Relaxed structures from a DFT study of the reaction Si-O + NH3 → Si-NH2 + H-O of one molecule with one Si-O bond in organosilicate glass (SiCOH) with two methyl groups to three Si (modelled as Si27C18O45H54)

They can include metastable forms, forms that only their symmetry keeps from distorting, and reference structures, such as a clean host or a free molecule. Many lattices were held, and may come from another functional. Learned potentials proposed many of the starting structures, and made any amorphous part.

A cell of the film with the gas or its products, at a minimum along the reaction's path (18 C, 57 H, 1 N, 45 O and 27 Si atoms), relaxed in r2SCAN+rVV10:
148
Lattice="12.1381 -0.1756 0.0355 -0.1779 12.2876 0.3125 0.0369 0.3095 12.2571" pbc="T T T"
O 0.044 0.785 0.172
O 1.182 7.141 0.187
H 10.903 5.002 0.401
Si 0.481 11.591 0.355
C 4.571 10.558 0.478
H 9.368 3.061 0.604
H 4.174 9.542 0.6
O 2.035 11.673 0.684
H 5.604 10.568 0.83
C 9.958 2.176 0.854
O 4.182 0.988 1.012
H 9.263 1.35 1.043
O 7.204 4.472 1.088
Si 5.585 1.746 1.222
Si 10.752 9.215 1.173
H 0.014 4.358 1.303
C 11.472 5.038 1.334
O 4.657 6.696 1.273
O 11.847 10.408 1.401
Si 3.482 11.727 1.387
Si 0.262 6.779 1.483
O 6.701 0.658 1.694
O 11.36 7.83 1.741
H 8.409 8.811 1.724
H 8.77 10.54 1.696
H 10.485 2.387 1.789
C 9.158 9.562 1.997
H 10.764 4.92 2.161
O 5.506 2.926 2.34
Si 6.625 4.106 2.589
O 1.212 6.645 2.792
Si 5.031 6.705 2.839
H 11.28 0.048 2.903
O 3.335 11.378 2.963
H 9.242 9.556 3.088
O 5.877 5.392 3.229
O 5.938 8.014 3.156
O 6.473 10.594 3.164
H 8.521 2.723 3.329
O 2.353 8.973 3.276
Si 6.78 12.17 3.405
O 8.514 0.077 3.474
H 1.676 1.476 3.497
H 1.842 3.226 3.738
C 7.98 3.594 3.709
O 3.68 6.722 3.727
H 8.693 4.418 3.829
Si 2.224 7.432 3.765
H 11.279 10.768 3.986
H 3.195 2.142 4.096
C 2.105 2.244 4.149
Si 5.969 9.344 4.069
Si 3.071 10.219 4.051
O 6.003 0.474 4.245
C 11.07 11.824 4.184
H 10.939 6.071 4.422
H 12.072 -0.059 4.465
O 4.487 9.66 4.627
H 7.589 3.339 4.698
H 10.812 7.792 4.805
Si 9.43 12.114 4.968
C 10.951 6.796 5.241
O 2.128 10.704 5.246
O 1.658 7.4 5.277
O 6.981 9.153 5.314
O 9.625 1.155 5.593
Si 5.624 0.246 5.832
Si 1.525 2.09 5.89
H 10.092 6.592 5.89
O 8.954 10.835 5.869
O 12.042 2.124 6
H 9.745 4.18 6.212
Si 0.389 6.877 6.15
H -0.109 11.003 6.15
H 5.3 2.623 6.26
O 3.938 12.062 6.271
Si 7.566 10.185 6.448
O 1.864 0.669 6.556
O 0.694 5.364 6.634
C 5.908 1.836 6.721
Si 10.584 1.928 6.666
H 6.96 2.138 6.683
O 6.486 11.377 6.69
Si 2.394 11.483 6.699
O 2.234 3.235 6.806
H 3.865 5.706 6.842
N 0.391 10.824 7.019
C 9.834 3.548 7.1
H 0.299 9.827 7.215
H 8.836 3.431 7.536
O 0.287 7.829 7.478
Si 1.814 4.604 7.552
H 5.605 1.758 7.771
H 10.47 4.068 7.823
C 3.337 5.612 7.798
H 8.632 8.446 7.765
H -0.092 11.34 7.754
O 10.716 0.977 7.992
C 7.893 9.227 7.974
H 2.688 9.433 8.035
H 3.124 6.616 8.172
C 2.85 10.503 8.217
H 6.969 8.742 8.303
H 4.014 5.124 8.509
H 3.9 10.639 8.494
H 7.507 12.362 8.575
H 8.277 9.845 8.789
O 1.032 4.26 8.943
H 9.854 6.681 8.922
Si -0.009 7.789 9.079
H 2.224 10.773 9.076
C 8.088 0.548 9.16
H 7.775 1.597 9.159
Si 9.913 0.423 9.294
O 11.81 9.158 9.497
H 7.298 4.203 9.579
H 10.99 5.473 9.555
C 10.715 6.532 9.582
O 1.356 7.334 9.821
O 10.167 11.145 9.794
H 2.278 1.626 10.015
H 3.534 2.867 10.152
H 6.534 7.692 10.29
H 7.448 12.363 10.348
Si 1.319 3.83 10.486
C 7.808 4.413 10.527
H 8.231 5.42 10.457
O 10.374 1.251 10.602
C 2.589 2.513 10.579
H 8.634 3.702 10.63
H 10.395 6.779 10.601
Si 11.236 10.212 10.56
O 0.301 11.322 11.101
O 12.031 3.211 11.174
Si 1.985 6.765 11.194
O 3.547 7.162 11.194
O 1.81 5.163 11.29
C 6.305 7.903 11.339
H 6.051 8.963 11.425
H 2.787 2.218 11.612
O 5.311 5.254 11.613
H 4.589 11.1 11.664
Si 11.178 1.98 11.801
O 10.553 9.422 11.804
Si 6.602 4.3 11.905
Si 4.946 6.815 11.934
H 7.217 7.728 11.921
O 6.096 2.752 12.087

A cell of the film with the gas or its products, at a minimum along the reaction's path (18 C, 57 H, 1 N, 45 O and 27 Si atoms), relaxed in r2SCAN+rVV10:
148
Lattice="12.1381 -0.1756 0.0355 -0.1779 12.2876 0.3125 0.0369 0.3095 12.2571" pbc="T T T"
O 11.731 0.379 0.096
H 9.322 3.232 0.312
C 4.406 10.887 0.348
Si 0.36 11.541 0.314
O 1.17 7.122 0.364
H 8.868 1.541 0.599
C 9.709 2.244 0.566
H 11.013 4.857 0.559
O 1.843 11.978 0.7
H 5.387 10.74 0.806
O 7.109 4.583 1.021
O 3.975 1.212 1.166
Si 10.778 9.101 1.164
Si 5.415 1.921 1.275
O 4.57 6.808 1.282
O 11.931 10.249 1.384
Si 3.305 11.943 1.375
H 0.135 4.275 1.496
C 11.554 4.923 1.507
H 10.121 2.305 1.578
Si 0.248 6.72 1.642
H 8.86 10.572 1.554
O 6.508 0.785 1.659
H 8.395 8.869 1.664
O 11.267 7.714 1.833
C 9.181 9.589 1.912
H 10.83 4.78 2.316
O 5.465 3.085 2.408
Si 6.607 4.263 2.558
Si 5 6.847 2.834
O 3.198 11.41 2.898
Si 6.973 0.015 2.996
O 1.196 6.687 2.954
H 9.251 9.634 3.004
H 11.579 0.775 3.05
O 5.916 8.165 3.082
O 6.53 10.72 3.067
O 8.546 0.324 3.179
H 8.559 2.925 3.23
O 5.885 5.557 3.209
H 11.223 11.308 3.28
O 2.247 9.047 3.512
C 8.018 3.79 3.621
H 8.716 4.632 3.698
O 3.697 6.872 3.788
H 1.75 1.236 3.87
Si 2.198 7.477 3.93
C 11.143 12.171 3.944
Si 6.008 9.491 3.989
H 1.563 2.983 4.121
Si 3.069 10.322 4.068
O 6.138 0.493 4.298
Si 9.652 0.069 4.352
C 2.004 2.066 4.532
H 3.093 2.189 4.504
H 10.895 7.292 4.528
H 7.682 3.544 4.633
H 10.99 5.51 4.602
O 4.539 9.847 4.568
H 11.886 12.057 4.737
C 10.98 6.432 5.193
O 7.015 9.29 5.233
O 2.32 10.956 5.343
O 9.596 1.345 5.361
O 1.677 7.324 5.445
H 0.354 10.13 5.529
O 9.016 11.001 5.457
H 10.855 10.044 5.631
H 10.089 6.416 5.831
Si 5.955 0.36 5.924
N 11.658 9.494 5.924
Si 0.362 6.693 6.194
Si 1.44 1.825 6.271
H 5.687 2.749 6.3
Si 7.796 10.288 6.275
O 11.966 1.708 6.445
H 9.986 4.159 6.484
H 7.371 2.251 6.571
O 0.767 5.15 6.571
O 4.252 12.256 6.57
Si 10.378 1.757 6.737
C 6.328 1.968 6.724
Si 2.812 11.545 6.796
O 6.761 11.452 6.763
O 1.911 0.393 6.892
H 11.701 9.573 6.94
H 3.865 5.509 6.989
O 2.121 2.981 7.19
H 9.125 8.52 7.239
C 9.891 3.437 7.3
O 0.172 7.475 7.601
H 8.865 3.474 7.678
Si 1.75 4.483 7.679
C 8.443 9.273 7.651
O 9.959 0.617 7.822
H 6.128 1.92 7.799
H 3.707 9.518 7.823
C 3.289 5.471 7.92
H 10.564 3.753 8.104
H 1.959 9.639 8.06
C 2.891 10.212 8.051
H 3.049 6.5 8.208
H 7.631 8.753 8.169
H 9 9.868 8.378
H 3.93 5.047 8.703
O 0.89 4.357 9.067
H 9.65 6.749 9.12
H 3.045 10.612 9.058
Si 11.965 7.546 9.185
O 11.661 9.151 9.35
Si 9.654 0.322 9.384
H 7.139 11.898 9.418
H 7.02 4.228 9.52
H 7.408 1.291 9.666
H 10.744 5.486 9.715
C 7.854 0.296 9.769
C 10.521 6.557 9.756
H 2.297 1.712 9.978
H 3.527 2.985 10.001
O 1.166 7.389 9.996
O 10.084 11.142 10.044
O 10.4 1.482 10.245
H 6.298 7.972 10.25
H 8.105 5.365 10.327
C 7.6 4.401 10.435
C 2.637 2.606 10.515
H 8.363 3.622 10.502
Si 1.31 3.871 10.567
Si 11.233 10.135 10.552
H 10.252 6.825 10.784
O 0.352 11.19 11.077
H 7.515 12.258 11.116
O 3.435 7.297 11.215
O 12.115 3.132 11.341
Si 1.897 6.811 11.301
C 6.182 8.077 11.334
O 1.799 5.198 11.382
H 2.934 2.317 11.524
O 5.21 5.416 11.575
H 5.981 9.128 11.554
H 4.583 11.634 11.61
Si 11.038 1.965 11.659
H 7.139 7.813 11.799
O 10.66 9.244 11.793
Si 6.452 4.406 11.866
Si 4.845 6.965 11.936
O 5.86 2.897 12.109
H 3.968 10.216 12.473

A cell of the film with the gas or its products, at a minimum along the reaction's path (18 C, 57 H, 1 N, 45 O and 27 Si atoms), relaxed in r2SCAN+rVV10:
148
Lattice="12.1381 -0.1756 0.0355 -0.1779 12.2876 0.3125 0.0369 0.3095 12.2571" pbc="T T T"
H 4.082 9.557 0.445
C 4.577 10.532 0.528
O 2.018 11.636 0.491
H 9.299 2.953 0.752
O 4.087 0.983 0.94
Si 10.635 9.353 0.854
C 9.991 2.134 0.965
O 7.135 4.441 1.042
H 11.845 4.325 1.129
C 11.195 5.202 1.101
O 4.745 6.762 1.13
H 5.5 10.403 1.095
O 11.732 10.531 1.14
Si 5.489 1.722 1.207
H 8.236 9.024 1.183
H 8.644 10.748 1.202
H 9.402 1.262 1.272
Si 0.038 6.905 1.299
Si 3.405 11.714 1.312
O 11.166 7.985 1.536
C 8.978 9.755 1.523
O 6.553 0.624 1.764
H 10.606 2.434 1.819
H 10.455 5.11 1.904
O 5.395 2.931 2.292
Si 6.528 4.102 2.537
O 0.958 6.699 2.621
H 8.969 9.741 2.617
Si 4.925 6.699 2.728
O 3.146 11.392 2.879
O 2.331 8.918 3.026
O 5.793 5.408 3.147
H 11.551 0.181 3.241
O 5.715 8.025 3.215
H 8.394 2.694 3.311
O 6.366 10.566 3.267
O 8.487 0.02 3.388
O 3.482 6.588 3.447
Si 2.082 7.4 3.537
Si 6.725 12.137 3.451
H 11.037 10.739 3.566
C 7.859 3.575 3.677
H 8.583 4.386 3.81
Si 2.853 10.189 3.915
H 1.338 2.449 4.032
H 1.593 0.686 4.119
Si 5.746 9.344 4.139
H 10.829 6.166 4.244
C 11.034 11.64 4.184
O 6.055 0.444 4.387
H 2.91 1.792 4.498
C 1.829 1.641 4.588
O 4.252 9.724 4.627
H 7.446 3.331 4.66
H 10.71 7.855 4.764
Si 9.386 11.963 4.886
O 1.771 10.614 5.006
H 11.777 11.482 4.97
C 10.864 6.828 5.114
O 1.582 7.401 5.071
O 6.678 9.109 5.438
O 9.538 0.957 5.573
H 10.294 4.005 5.638
O 8.85 10.63 5.667
H 10.031 6.564 5.775
Si 5.849 0.291 6.002
Si 0.331 6.866 5.966
H 1.971 10.393 5.971
Si 1.347 1.724 6.358
O 0.651 5.322 6.375
Si 7.536 10.074 6.447
H 5.627 2.679 6.484
O 11.88 1.531 6.631
C 9.927 3.603 6.585
O 4.129 12.177 6.6
Si 10.292 1.809 6.737
H 7.311 2.135 6.681
H 8.855 3.811 6.658
H 3.783 5.495 6.8
C 6.266 1.867 6.85
O 6.614 11.359 6.857
O 1.981 3.103 6.95
O 1.933 0.515 7.277
O 0.294 7.77 7.316
H 10.436 4.141 7.392
Si 1.617 4.588 7.464
H 8.451 8.147 7.576
H 3.131 9.48 7.593
N 2.473 10.254 7.551
C 3.185 5.528 7.717
Si 3.059 11.864 7.789
H 6.114 1.779 7.931
C 8.006 9.089 7.913
H 2.989 6.576 7.961
H 1.641 10.018 8.089
O 9.707 1.307 8.165
H 3.785 5.103 8.53
H 7.128 8.851 8.518
H 8.729 9.616 8.541
O 0.726 4.45 8.829
H 9.759 7.002 8.864
Si -0.029 7.907 8.892
O 11.904 9.334 9.181
H 7.106 11.819 9.24
H 4.361 0.833 9.317
H 10.825 5.693 9.41
C 3.836 12.1 9.444
Si 9.528 0.368 9.462
C 10.637 6.769 9.474
O 10.182 11.268 9.521
H 4.697 11.427 9.538
H 7.309 4.037 9.552
O 1.311 7.453 9.697
H 2.01 1.767 9.843
H 3.234 3.042 9.949
H 6.192 7.552 9.925
H 7.208 0.873 10.093
C 7.588 12.263 10.115
H 3.119 11.841 10.232
Si 11.28 10.351 10.263
C 2.314 2.657 10.405
Si 1.003 3.939 10.353
H 8.153 5.358 10.373
C 7.774 4.339 10.498
H 10.39 7.022 10.511
H 8.631 3.68 10.671
O 10.155 1.115 10.755
O 0.307 11.466 10.864
H 7.519 11.55 10.946
O 11.719 3.245 10.997
C 6.116 7.827 10.982
H 5.851 8.887 11.046
Si 1.814 6.821 11.095
O 1.463 5.249 11.208
O 3.406 7.042 11.159
H 2.553 2.358 11.429
H 7.107 7.7 11.432
O 10.593 9.503 11.476
O 5.246 5.185 11.552
Si 11.064 1.977 11.78
Si 4.864 6.756 11.8
H 4.869 11.178 11.776
Si 6.549 4.246 11.862
O 6.061 2.692 12.073
O 0.158 1.216 12.252
O 1.061 7.582 12.307
H 10.693 5.491 12.407
Si 0.502 11.989 12.4

A cell of the film after the reaction (18 C, 57 H, 1 N, 45 O and 27 Si atoms), relaxed in r2SCAN+rVV10:
148
Lattice="12.1381 -0.1756 0.0355 -0.1779 12.2876 0.3125 0.0369 0.3095 12.2571" pbc="T T T"
H 4.114 9.524 0.5
C 4.59 10.512 0.532
O 2.035 11.619 0.476
H 9.322 2.935 0.786
O 4.103 0.967 0.931
Si 10.644 9.359 0.861
C 10.028 2.127 0.996
O 7.145 4.431 1.041
H 11.826 4.332 1.11
C 11.182 5.213 1.09
O 4.757 6.762 1.125
H 5.532 10.422 1.074
O 11.741 10.538 1.141
Si 5.503 1.709 1.202
H 8.242 9.04 1.177
H 8.659 10.762 1.214
H 9.453 1.251 1.318
Si 0.038 6.906 1.302
Si 3.417 11.699 1.304
O 11.176 7.993 1.545
C 8.986 9.764 1.528
O 6.567 0.613 1.763
H 10.651 2.441 1.837
H 10.44 5.118 1.891
O 5.404 2.918 2.287
Si 6.532 4.092 2.534
O 0.952 6.685 2.626
H 8.971 9.739 2.622
Si 4.929 6.692 2.724
O 3.146 11.382 2.87
O 2.328 8.907 3.014
O 5.792 5.397 3.141
O 5.718 8.016 3.221
H 11.556 0.224 3.309
H 8.406 2.696 3.312
O 6.369 10.558 3.277
O 8.484 0.018 3.409
O 3.482 6.579 3.435
Si 2.083 7.39 3.532
Si 6.726 12.131 3.456
H 11.04 10.785 3.55
C 7.86 3.57 3.68
H 8.574 4.388 3.823
Si 2.848 10.179 3.905
H 1.309 2.42 4.006
H 1.624 0.669 4.122
Si 5.742 9.336 4.144
C 11.032 11.656 4.21
H 10.817 6.18 4.258
O 6.043 0.445 4.38
H 2.905 1.826 4.478
C 1.829 1.639 4.573
O 4.244 9.714 4.621
H 7.443 3.317 4.658
H 10.727 7.876 4.758
Si 9.379 11.954 4.91
O 1.762 10.606 4.991
H 11.769 11.461 4.993
C 10.868 6.852 5.12
O 1.592 7.396 5.068
O 6.662 9.104 5.452
O 9.517 0.933 5.616
H 10.273 3.998 5.623
O 8.846 10.608 5.672
H 10.035 6.61 5.789
Si 5.84 0.293 5.995
Si 0.337 6.876 5.967
H 1.961 10.394 5.958
Si 1.346 1.73 6.343
O 0.64 5.33 6.379
H 5.618 2.685 6.461
Si 7.525 10.07 6.455
O 11.879 1.54 6.606
C 9.916 3.602 6.577
O 4.123 12.171 6.594
Si 10.292 1.811 6.747
H 7.297 2.137 6.692
H 8.844 3.804 6.658
C 6.247 1.873 6.844
H 3.747 5.551 6.775
O 6.615 11.369 6.849
O 1.978 3.111 6.932
O 1.929 0.525 7.269
O 0.315 7.782 7.317
H 10.428 4.149 7.375
Si 1.612 4.59 7.46
N 2.455 10.259 7.539
H 8.312 8.107 7.634
H 3.108 9.48 7.581
C 3.179 5.531 7.712
Si 3.049 11.865 7.782
H 6.075 1.79 7.922
C 7.979 9.104 7.94
H 2.985 6.563 8.018
H 1.618 10.026 8.07
O 9.745 1.334 8.199
H 3.809 5.066 8.48
H 8.78 9.588 8.503
H 7.118 8.983 8.602
O 0.726 4.442 8.826
H 9.769 7 8.829
Si -0.026 7.912 8.89
O 11.894 9.337 9.177
H 7.103 11.886 9.21
H 4.352 0.825 9.317
H 10.83 5.692 9.389
C 3.827 12.093 9.438
Si 9.536 0.378 9.479
C 10.638 6.768 9.451
O 10.176 11.271 9.533
H 4.688 11.42 9.526
H 7.324 4.013 9.554
O 1.309 7.465 9.707
H 2.023 1.77 9.847
H 6.191 7.527 9.911
H 3.238 3.055 9.952
H 7.219 0.902 10.107
C 7.586 12.293 10.103
H 3.111 11.829 10.225
Si 11.278 10.351 10.266
C 2.32 2.663 10.407
Si 1 3.936 10.352
H 8.141 5.361 10.359
C 7.781 4.336 10.497
H 10.374 7.019 10.485
H 8.65 3.696 10.679
O 10.154 1.098 10.792
O 0.313 11.462 10.861
H 7.497 11.555 10.909
O 11.718 3.236 10.995
C 6.117 7.807 10.967
H 5.856 8.868 11.027
Si 1.813 6.819 11.1
O 1.449 5.251 11.205
O 3.407 7.026 11.16
H 2.56 2.366 11.432
H 7.109 7.681 11.416
O 10.6 9.502 11.483
O 5.249 5.17 11.559
Si 11.079 1.97 11.795
Si 4.868 6.744 11.797
H 4.842 11.124 11.76
Si 6.558 4.237 11.862
O 6.079 2.68 12.07
O 0.188 1.217 12.248
O 1.07 7.58 12.318
H 10.681 5.516 12.395
Si 0.517 11.985 12.395

A cell of the film after the gas was taken out (18 C, 54 H, 45 O and 27 Si atoms), relaxed in r2SCAN+rVV10:
144
Lattice="12.1381 -0.1756 0.0355 -0.1779 12.2876 0.3125 0.0369 0.3095 12.2571" pbc="T T T"
H 10.938 5.098 0.3
C 4.524 10.602 0.512
H 9.367 3.146 0.586
H 4.077 9.602 0.572
O 2.01 11.815 0.656
C 9.917 2.221 0.777
H 9.191 1.416 0.933
H 5.532 10.554 0.931
O 4.212 1.043 1.034
Si 10.755 9.292 0.973
O 7.203 4.541 1.071
O 4.722 6.784 1.21
O 11.806 10.515 1.246
Si 5.613 1.799 1.25
H -0.004 4.467 1.277
C 11.465 5.153 1.257
H 8.686 10.568 1.308
Si 0.254 6.896 1.418
H 8.393 8.823 1.365
Si 3.446 11.808 1.386
O 11.343 7.944 1.645
O 6.738 0.73 1.744
H 10.466 2.353 1.716
C 9.09 9.614 1.662
H 10.718 5.064 2.054
O 5.529 2.987 2.359
Si 6.636 4.186 2.578
O 1.179 6.758 2.744
Si 5.048 6.792 2.785
H 9.1 9.646 2.755
O 3.259 11.464 2.963
O 5.946 8.098 3.136
O 5.874 5.473 3.202
O 6.524 10.66 3.18
O 8.747 0.005 3.265
H 8.564 2.838 3.298
O 2.279 9.07 3.347
Si 6.966 12.207 3.395
H 11.602 12.016 3.489
O 3.673 6.827 3.628
C 7.997 3.685 3.696
Si 2.204 7.495 3.738
H 1.193 1.162 3.904
H 8.69 4.519 3.854
H 11.114 10.391 3.952
H 0.878 2.895 4.134
Si 5.98 9.415 4.064
Si 3.054 10.303 4.058
H 2.526 2.266 4.247
H 10.976 6.014 4.317
C 11.192 11.423 4.31
O 6.41 0.527 4.389
C 1.478 2.044 4.479
O 4.491 9.762 4.59
H 7.603 3.387 4.671
H 10.866 7.73 4.728
Si 9.559 12.037 4.86
C 10.984 6.725 5.148
H 11.909 11.42 5.136
O 9.813 1.168 5.339
O 1.687 7.356 5.253
O 6.938 9.195 5.344
O 2.247 10.85 5.339
H 10.113 6.52 5.781
O 8.887 10.909 5.823
O 4.338 0.094 5.944
Si 5.93 0.345 5.944
H 10.26 4.146 5.978
Si 0.407 6.787 6.083
Si 1.297 1.822 6.301
H 5.819 2.73 6.467
O 0.741 5.241 6.473
Si 7.598 10.179 6.481
Si 10.298 1.832 6.745
H 3.87 5.526 6.739
Si 2.811 11.588 6.694
O 1.895 0.406 6.825
C 9.838 3.609 6.832
H 8.757 3.777 6.844
O 11.902 1.684 6.865
C 6.287 1.853 6.927
O 6.502 11.321 6.885
H 7.359 2.029 7.034
O 2.113 3.032 7.027
O 0.288 7.692 7.421
Si 1.773 4.536 7.527
H 8.883 8.456 7.563
H 10.268 4.045 7.741
C 3.337 5.494 7.696
H 3.838 9.622 7.718
O 9.576 1.002 7.942
H 5.865 1.741 7.932
C 8.095 9.138 7.9
H 3.139 6.524 8.008
C 3.114 10.379 8.038
H 7.251 8.536 8.247
H 2.187 9.872 8.318
H 4.001 5.04 8.441
H 8.489 9.718 8.737
O 0.952 4.442 8.932
H 3.507 10.874 8.932
H 9.824 6.913 9.026
Si 0.012 7.888 9
O 11.883 9.307 9.25
Si 9.571 0.388 9.437
H 7.304 4.212 9.564
H 10.938 5.644 9.571
C 10.718 6.715 9.626
H 7.11 11.78 9.577
O 10.212 11.266 9.726
O 1.376 7.486 9.789
H 2.192 1.758 9.982
H 7.307 1.039 10.134
H 3.458 2.994 10.108
H 6.442 7.814 10.158
C 7.664 12.381 10.307
O 10.318 1.425 10.434
H 8.282 5.404 10.429
Si 11.336 10.313 10.377
C 2.512 2.646 10.541
Si 1.246 3.973 10.461
C 7.821 4.415 10.509
H 8.62 3.675 10.615
H 10.478 6.972 10.664
O 0.398 11.398 10.967
O 11.957 3.35 11.135
O 3.566 7.219 11.149
Si 1.987 6.886 11.154
C 6.32 7.947 11.237
O 1.757 5.291 11.273
H 7.649 11.852 11.267
H 6.121 9.005 11.428
H 2.714 2.351 11.574
O 5.327 5.3 11.575
O 10.691 9.443 11.598
Si 11.115 2.077 11.685
H 7.274 7.693 11.713
H 4.633 11.176 11.708
Si 6.614 4.345 11.89
Si 4.972 6.869 11.872
O 6.115 2.797 12.107
O 0.041 1.177 12.242
O 1.255 7.586 12.416
Si 0.518 11.999 12.479

A cell of the film with the gas or its products, at a minimum along the reaction's path (18 C, 57 H, 1 N, 45 O and 27 Si atoms), relaxed in r2SCAN+rVV10:
148
Lattice="12.1381 -0.1756 0.0355 -0.1779 12.2876 0.3125 0.0369 0.3095 12.2571" pbc="T T T"
O 5.696 2.696 0.202
H 10.756 5.086 0.301
C 4.492 10.469 0.527
H 9.315 3.035 0.571
H 4.01 9.487 0.575
O 1.966 11.638 0.711
C 9.909 2.146 0.803
O 4.151 0.954 0.934
O 7.252 4.726 0.922
H 9.218 1.316 0.987
Si 10.619 9.271 0.976
H 5.489 10.396 0.968
H 12.029 4.274 1.21
C 11.335 5.118 1.228
O 4.825 7.02 1.165
H 8.226 8.902 1.296
O 11.695 10.467 1.263
H 8.607 10.632 1.336
Si 0.09 6.875 1.394
Si 3.449 11.726 1.368
Si 5.455 1.845 1.595
C 8.956 9.642 1.645
H 10.438 2.338 1.742
O 11.164 7.905 1.656
O 6.375 0.494 1.891
H 10.639 4.976 2.059
Si 6.952 4.366 2.501
H 3.161 2.305 2.573
O 6.484 2.831 2.583
O 1.047 6.745 2.701
Si 5.001 6.74 2.739
H 8.944 9.622 2.737
N 4.116 2.392 2.921
O 5.668 5.291 2.986
O 3.297 11.413 2.982
H 4.288 3.335 3.281
O 2.23 9.024 3.298
O 8.565 0.024 3.36
H 8.774 5.743 3.374
O 5.931 7.908 3.373
O 6.511 10.492 3.381
H 9.183 4.008 3.457
O 3.562 6.723 3.476
Si 6.789 12.091 3.521
C 8.381 4.742 3.581
H 11.405 11.887 3.594
H 4.211 1.741 3.711
Si 2.126 7.445 3.664
H 1.496 1.269 3.929
Si 3.003 10.239 4.045
H 12.042 1.824 4.145
H 10.847 10.302 4.107
H 1.334 3.031 4.198
Si 5.907 9.268 4.243
H 10.94 5.904 4.362
C 10.968 11.34 4.433
O 6.219 0.375 4.537
C 0.937 2.045 4.465
H 8.068 4.72 4.629
H 10.865 7.647 4.643
O 4.386 9.64 4.661
Si 9.354 12.033 4.962
C 10.965 6.674 5.137
O 1.667 7.279 5.199
O 2.139 10.806 5.283
H 11.691 11.335 5.256
O 9.688 1.167 5.431
O 6.788 9.072 5.584
H 10.092 6.534 5.783
O 8.613 10.963 5.94
O 4.126 0.098 6.028
Si 5.738 0.242 6.091
H 10.055 4.172 6.148
Si 0.388 6.762 6.068
Si 1.027 1.803 6.306
H 5.835 2.653 6.526
O 0.695 5.224 6.511
O 1.611 0.346 6.709
H 3.82 5.433 6.677
Si 7.42 10.136 6.662
Si 2.587 11.551 6.673
Si 10.1 1.834 6.859
O 1.99 2.956 6.941
C 9.58 3.593 6.944
H 8.496 3.717 6.867
O 11.708 1.744 7.041
C 6.133 1.747 7.066
O 6.239 11.198 7.069
H 7.196 1.809 7.307
O 0.284 7.713 7.377
Si 1.729 4.457 7.519
C 3.333 5.354 7.655
H 3.633 9.651 7.783
H 9.907 4.014 7.902
H 9.127 8.942 7.883
O 9.38 0.974 8.035
H 5.575 1.722 8.009
H 3.175 6.37 8.035
C 2.842 10.363 8.041
C 8.076 9.178 8.082
H 7.528 8.239 8.198
H 1.927 9.804 8.24
H 4.019 4.842 8.339
H 9.789 6.779 8.839
O 0.961 4.356 8.948
Si -0.054 7.839 8.954
H 8.04 9.72 9.03
H 3.127 10.877 8.965
O 11.785 9.243 9.259
Si 9.502 0.338 9.52
H 10.914 5.56 9.476
C 10.649 6.622 9.499
H 6.875 3.723 9.625
O 10.169 11.239 9.718
O 1.294 7.417 9.758
H 7.021 11.77 9.763
H 6.058 7.928 9.895
H 2.221 1.736 10.026
H 3.472 2.988 10.137
H 7.95 5.033 10.139
H 7.298 0.958 10.421
Si 11.257 10.258 10.388
O 10.313 1.372 10.467
Si 1.249 3.929 10.493
C 7.477 4.098 10.461
H 10.335 6.883 10.516
C 7.634 12.307 10.495
C 2.538 2.627 10.582
H 8.271 3.37 10.654
C 6.145 8.06 10.978
O 0.339 11.306 10.994
O 11.965 3.29 11.17
Si 1.876 6.881 11.161
O 3.425 7.309 11.231
H 6.005 9.121 11.2
O 1.722 5.275 11.289
H 7.164 7.782 11.272
H 7.668 11.709 11.412
H 2.773 2.323 11.606
O 5.225 5.433 11.579
O 10.571 9.409 11.601
Si 11.123 2.013 11.717
H 4.635 11.048 11.727
Si 4.901 7.009 11.826
Si 6.42 4.381 11.941
O 0.062 1.114 12.256
O 1.053 7.576 12.37
Si 0.48 11.905 12.508
